Relaxed surfaces of AgLuO2 (R-3m)

Miller indices refer to the conventional cell with roughly a = 3.4 Å, c = 18.5 Å. A slab's termination, or an adsorbate's site, needn't be the most stable one. Unless it was free, the lattice is the bulk crystal's, which may come from another functional.

A (01-12) slab (6 Ag, 6 Lu and 12 O atoms), relaxed in r2SCAN:
24
Lattice="3.3998 0 0 0 6.5352 0 0 0 30.524" pbc="T T F"
O 0 2.81 7.77
Lu 1.7 1.69 8.357
Ag 0 4.759 8.385
O 0 0.242 8.823
O 1.7 1.874 10.476
Lu 0 0.526 11.025
Ag 1.7 3.851 11.089
O 1.7 5.823 11.694
O 0 1.031 13.21
Ag 0 3.01 13.822
Lu 1.7 6.296 13.87
O 0 4.979 14.468
O 1.7 0.133 16.056
Ag 1.7 2.102 16.702
Lu 0 5.35 16.654
O 1.7 4.081 17.314
O 0 5.824 18.83
Ag 0 1.261 19.435
Lu 1.7 4.586 19.499
O 0 3.238 20.048
O 1.7 4.87 21.701
Ag 1.7 0.353 22.139
Lu 0 3.421 22.167
O 1.7 2.301 22.754

A (01-15) slab (14 Ag, 14 Lu and 28 O atoms), relaxed in r2SCAN:
56
Lattice="6.7995 0 0 1.6999 7.9332 0 0 0 31.4341" pbc="T T F"
Ag 1.68 7.455 8.455
O 6.801 4.422 8.738
O 3.394 4.468 8.709
O 6.796 1.639 8.875
O 3.401 1.713 8.913
Lu 1.726 3.116 8.932
Lu 5.071 3.124 8.926
Ag 3.435 6.015 10.01
Ag 6.761 5.989 10.022
Lu 3.401 1.144 10.974
O 1.7 2.637 11.014
O 5.099 2.641 11.009
Lu 6.798 1.217 11.092
O 3.387 7.693 11.211
O 6.812 7.686 11.209
Ag 1.704 4.277 12.287
Ag 5.094 4.285 12.271
O 3.4 0.85 13.246
O 6.799 0.851 13.276
Lu 3.405 7.366 13.415
Lu 6.794 7.366 13.418
O 1.699 5.927 13.532
O 5.1 5.923 13.53
Ag 3.399 2.476 14.524
Ag 6.8 2.478 14.55
O 3.401 6.956 15.6
O 6.798 6.962 15.607
Lu 1.7 5.526 15.717
Lu 5.1 5.526 15.717
O 3.401 4.089 15.828
O 6.798 4.095 15.834
Ag 1.7 0.64 16.884
Ag 5.1 0.642 16.91
O 1.7 5.124 17.902
O 5.099 5.128 17.904
Lu 3.405 3.685 18.016
Lu 6.794 3.686 18.02
O 1.7 2.268 18.158
O 5.099 2.268 18.188
Ag 1.696 6.774 19.147
Ag 5.105 6.766 19.163
O 3.388 3.365 20.225
O 6.812 3.358 20.223
Lu 1.701 1.901 20.342
O 3.4 0.477 20.425
O 6.8 0.481 20.42
Lu 5.098 1.975 20.46
Ag 6.764 5.037 21.424
Ag 3.438 5.062 21.412
Lu 6.774 0.002 22.502
O 5.098 1.405 22.521
Lu 5.128 7.927 22.509
O 1.704 1.479 22.559
O 3.398 6.629 22.696
O 6.805 6.583 22.725
Ag 1.72 3.597 22.979
